Relaxed structures: Pnnm CuSe2(010) on P63/mmc WSe2(0001)

6 cells of CuSe2(010) on 12 of WSe2(0001), with [100] along [1-210]; the film is strained by +1.9% and −1.1% in the plane and −0.2% along its normal. The learned potential PET-MAD placed the film on the substrate, for up to three pairs of terminations. DFT then relaxed up to 6 Å on each side of the interface, with the rest of the substrate held and the rest of the film rigid, and the same atoms of each slab alone.

The interface (24 Cu, 144 Se and 48 W atoms), relaxed in r2SCAN+rVV10:
216
Lattice="-4.949 -8.5719 0 9.8979 -5.7146 0 0 0 50.4" pbc="T T F"
Se 1.656 -10.484 6.673
Se 4.955 -10.484 6.673
Se -3.293 -7.626 6.673
Se 0.006 -7.626 6.673
Se 3.306 -7.626 6.673
Se 6.605 -7.626 6.673
Se -1.643 -4.769 6.673
Se 1.656 -4.769 6.673
Se 4.955 -4.769 6.673
Se 8.255 -4.769 6.673
Se 0.006 -1.912 6.673
Se 3.306 -1.912 6.673
W 4.953 -12.388 8.337
W 0.004 -9.531 8.337
W 3.303 -9.531 8.337
W 6.602 -9.531 8.337
W -1.646 -6.674 8.337
W 1.653 -6.674 8.337
W 4.953 -6.674 8.337
W 8.252 -6.674 8.337
W 0.004 -3.817 8.337
W 3.303 -3.817 8.337
W 6.602 -3.817 8.337
W 1.653 -0.959 8.337
Se 1.653 -10.484 9.997
Se 4.953 -10.484 9.997
Se -3.296 -7.627 9.997
Se 0.004 -7.627 9.997
Se 3.303 -7.627 9.997
Se 6.603 -7.627 9.997
Se -1.646 -4.769 9.997
Se 1.653 -4.769 9.997
Se 4.953 -4.769 9.997
Se 8.252 -4.769 9.997
Se 0.004 -1.912 9.997
Se 3.303 -1.912 9.997
Se 4.949 -12.382 13.313
Se 0 -9.524 13.313
Se 3.299 -9.524 13.313
Se 6.599 -9.524 13.313
Se -1.65 -6.667 13.313
Se 1.65 -6.667 13.313
Se 4.949 -6.667 13.313
Se 8.248 -6.667 13.313
Se 0 -3.81 13.313
Se 3.299 -3.81 13.313
Se 6.599 -3.81 13.313
Se 1.65 -0.952 13.313
W 1.65 -10.477 14.98
W 4.949 -10.477 14.98
W -3.299 -7.619 14.98
W 0 -7.619 14.98
W 3.299 -7.619 14.98
W 6.599 -7.619 14.98
W -1.65 -4.762 14.98
W 1.65 -4.762 14.98
W 4.949 -4.762 14.98
W 8.248 -4.762 14.98
W 0 -1.905 14.98
W 3.299 -1.905 14.98
Se 4.949 -12.382 16.646
Se 0 -9.524 16.646
Se 3.299 -9.524 16.646
Se 6.599 -9.524 16.646
Se -1.65 -6.667 16.646
Se 1.65 -6.667 16.646
Se 4.949 -6.667 16.646
Se 8.248 -6.667 16.646
Se 0 -3.81 16.646
Se 3.299 -3.81 16.646
Se 6.599 -3.81 16.646
Se 1.65 -0.952 16.646
Se 1.65 -10.477 19.855
Se 4.949 -10.477 19.855
Se -3.299 -7.619 19.855
Se 0 -7.619 19.855
Se 3.299 -7.619 19.855
Se 6.599 -7.619 19.855
Se -1.65 -4.762 19.855
Se 1.65 -4.762 19.855
Se 4.949 -4.762 19.855
Se 8.248 -4.762 19.855
Se 0 -1.905 19.855
Se 3.299 -1.905 19.855
W 4.949 -12.382 21.521
W 0 -9.524 21.521
W 3.299 -9.524 21.521
W 6.599 -9.524 21.521
W -1.65 -6.667 21.521
W 1.65 -6.667 21.521
W 4.949 -6.667 21.521
W 8.248 -6.667 21.521
W 0 -3.81 21.521
W 3.299 -3.81 21.521
W 6.599 -3.81 21.521
W 1.65 -0.952 21.521
Se 1.65 -10.477 23.188
Se 4.949 -10.477 23.188
Se -3.299 -7.619 23.188
Se 0 -7.619 23.188
Se 3.299 -7.619 23.188
Se 6.599 -7.619 23.188
Se -1.65 -4.762 23.188
Se 1.65 -4.762 23.188
Se 4.949 -4.762 23.188
Se 8.248 -4.762 23.188
Se 0 -1.905 23.188
Se 3.299 -1.905 23.188
Se 1.644 -12.374 26.425
Se 4.945 -12.378 26.443
Se -0.016 -9.512 26.444
Se 3.289 -9.515 26.426
Se 6.597 -9.518 26.442
Se 1.634 -6.654 26.442
Se 4.942 -6.661 26.428
Se 8.247 -6.664 26.443
Se 3.273 -3.791 26.438
Se -3.311 -9.512 26.458
Se -1.665 -6.655 26.457
Se -0.013 -3.801 26.459
W -1.661 -10.468 28.118
W 1.646 -10.47 28.095
W 4.934 -10.462 28.095
W -3.309 -7.61 28.126
W -0.012 -7.607 28.111
W 3.29 -7.615 28.096
W 6.594 -7.611 28.104
W -1.664 -4.753 28.126
W 1.642 -4.755 28.118
W 8.236 -4.757 28.103
W 4.931 -4.746 28.082
W -0.01 -1.894 28.123
Se 4.942 -6.642 29.74
Se 6.576 -3.811 29.747
Se 4.927 -12.356 29.764
Se -3.307 -9.518 29.794
Se 0.008 -9.517 29.761
Se 3.29 -9.516 29.772
Se 6.569 -9.514 29.773
Se -1.658 -6.659 29.801
Se 1.649 -6.672 29.77
Se 8.233 -6.655 29.788
Se -0.005 -3.801 29.785
Se 3.297 -3.805 29.784
Se 2.335 -11.417 32.956
Se -1.025 -9.589 33.004
Se -4.302 -7.677 32.995
Se 4.74 -7.241 33.018
Se 1.48 -5.228 32.959
Se -1.794 -3.355 32.962
Cu -1.971 -7.438 33.831
Cu 7.096 -6.969 33.833
Cu 3.798 -5.062 33.845
Cu 4.633 -11.242 33.866
Cu 1.325 -9.341 33.861
Cu 0.511 -3.134 33.874
Se 0.467 -7.013 34.144
Se 6.244 -4.64 34.117
Se -2.825 -5.113 34.168
Se -0.355 -0.831 34.243
Se 3.763 -8.936 34.311
Se 2.936 -2.735 34.271
Se -2.437 -8.244 36.145
Se 6.633 -7.775 36.143
Se 3.331 -5.871 36.147
Se 4.155 -12.07 36.156
Se 0.853 -10.162 36.153
Se 0.028 -3.973 36.16
Cu 1.747 -12.424 36.856
Cu -1.556 -10.515 36.864
Cu -4.843 -8.615 36.862
Cu 4.224 -8.139 36.87
Cu 0.929 -6.233 36.857
Cu -2.38 -4.323 36.856
Se 5.115 -10.418 37.517
Se 1.801 -8.505 37.514
Se -1.484 -6.594 37.504
Se 7.583 -6.121 37.504
Se 4.289 -4.222 37.509
Se 0.981 -2.317 37.521
Se 2.227 -11.597 39.264
Se -1.072 -9.692 39.264
Se -4.372 -7.787 39.264
Se 4.702 -7.311 39.264
Se 1.402 -5.406 39.264
Se -1.897 -3.502 39.264
Cu 4.632 -11.231 39.994
Cu 1.333 -9.326 39.994
Cu -1.966 -7.421 39.994
Cu 7.107 -6.945 39.994
Cu 3.808 -5.04 39.994
Cu 0.508 -3.136 39.994
Se 3.745 -8.959 40.621
Se 0.446 -7.054 40.621
Se -2.854 -5.149 40.621
Se 6.22 -4.673 40.621
Se 2.92 -2.768 40.621
Se -0.379 -0.863 40.621
Se 4.197 -11.98 42.525
Se 0.898 -10.075 42.525
Se -2.401 -8.17 42.525
Se 6.672 -7.694 42.525
Se 3.372 -5.789 42.525
Se 0.073 -3.884 42.525
Cu 4.2 -8.165 42.894
Cu 0.901 -6.26 42.894
Cu -2.398 -4.355 42.894
Cu 6.675 -3.879 42.894
Cu 3.375 -1.974 42.894
Cu 0.076 -0.069 42.894
Se 5.188 -10.269 43.801
Se 1.888 -8.364 43.801
Se -1.411 -6.459 43.801
Se 7.662 -5.982 43.801
Se 4.363 -4.078 43.801
Se 1.063 -2.173 43.801

The strained slab of Pnnm CuSe2(010) alone (24 Cu and 48 Se atoms), relaxed in r2SCAN+rVV10:
72
Lattice="-4.949 -8.5719 0 9.8979 -5.7146 0 0 0 24" pbc="T T F"
Se 2.3 -11.467 6.582
Se -1 -9.562 6.582
Se -4.299 -7.657 6.582
Se 4.774 -7.182 6.582
Se 1.475 -5.277 6.582
Se -1.825 -3.372 6.583
Cu 4.623 -11.252 7.474
Cu 1.323 -9.348 7.474
Cu -1.976 -7.443 7.474
Cu 7.097 -6.967 7.474
Cu 3.798 -5.062 7.473
Cu 0.499 -3.157 7.474
Se 3.77 -8.919 7.827
Se 0.471 -7.015 7.826
Se -2.828 -5.11 7.827
Se 6.245 -4.633 7.825
Se 2.946 -2.729 7.826
Se -0.354 -0.824 7.825
Se 4.153 -12.07 9.763
Se 0.854 -10.164 9.764
Se -2.446 -8.26 9.763
Se 6.628 -7.784 9.763
Se 3.329 -5.878 9.763
Se 0.029 -3.974 9.763
Cu 1.743 -12.434 10.449
Cu -1.556 -10.528 10.449
Cu -4.856 -8.624 10.448
Cu 4.218 -8.148 10.448
Cu 0.919 -6.243 10.449
Cu -2.381 -4.339 10.447
Se 5.106 -10.419 11.119
Se 1.807 -8.513 11.119
Se -1.493 -6.609 11.119
Se 7.58 -6.133 11.119
Se 4.281 -4.227 11.119
Se 0.982 -2.323 11.119
Se 2.224 -11.607 12.856
Se -1.076 -9.702 12.856
Se -4.375 -7.797 12.856
Se 4.698 -7.321 12.856
Se 1.399 -5.416 12.856
Se -1.9 -3.511 12.856
Cu 4.629 -11.241 13.586
Cu 1.33 -9.336 13.586
Cu -1.97 -7.431 13.586
Cu 7.104 -6.955 13.586
Cu 3.804 -5.05 13.586
Cu 0.505 -3.145 13.586
Se 3.742 -8.968 14.212
Se 0.442 -7.064 14.212
Se -2.857 -5.159 14.212
Se 6.216 -4.683 14.212
Se 2.917 -2.778 14.212
Se -0.383 -0.873 14.212
Se 4.194 -11.989 16.116
Se 0.894 -10.084 16.116
Se -2.405 -8.179 16.116
Se 6.668 -7.703 16.116
Se 3.369 -5.798 16.116
Se 0.07 -3.893 16.116
Cu 4.197 -8.174 16.485
Cu 0.898 -6.269 16.485
Cu -2.402 -4.365 16.485
Cu 6.671 -3.888 16.485
Cu 3.372 -1.983 16.485
Cu 0.073 -0.079 16.485
Se 5.184 -10.278 17.393
Se 1.885 -8.373 17.393
Se -1.414 -6.468 17.393
Se 7.659 -5.992 17.393
Se 4.359 -4.087 17.393
Se 1.06 -2.182 17.393
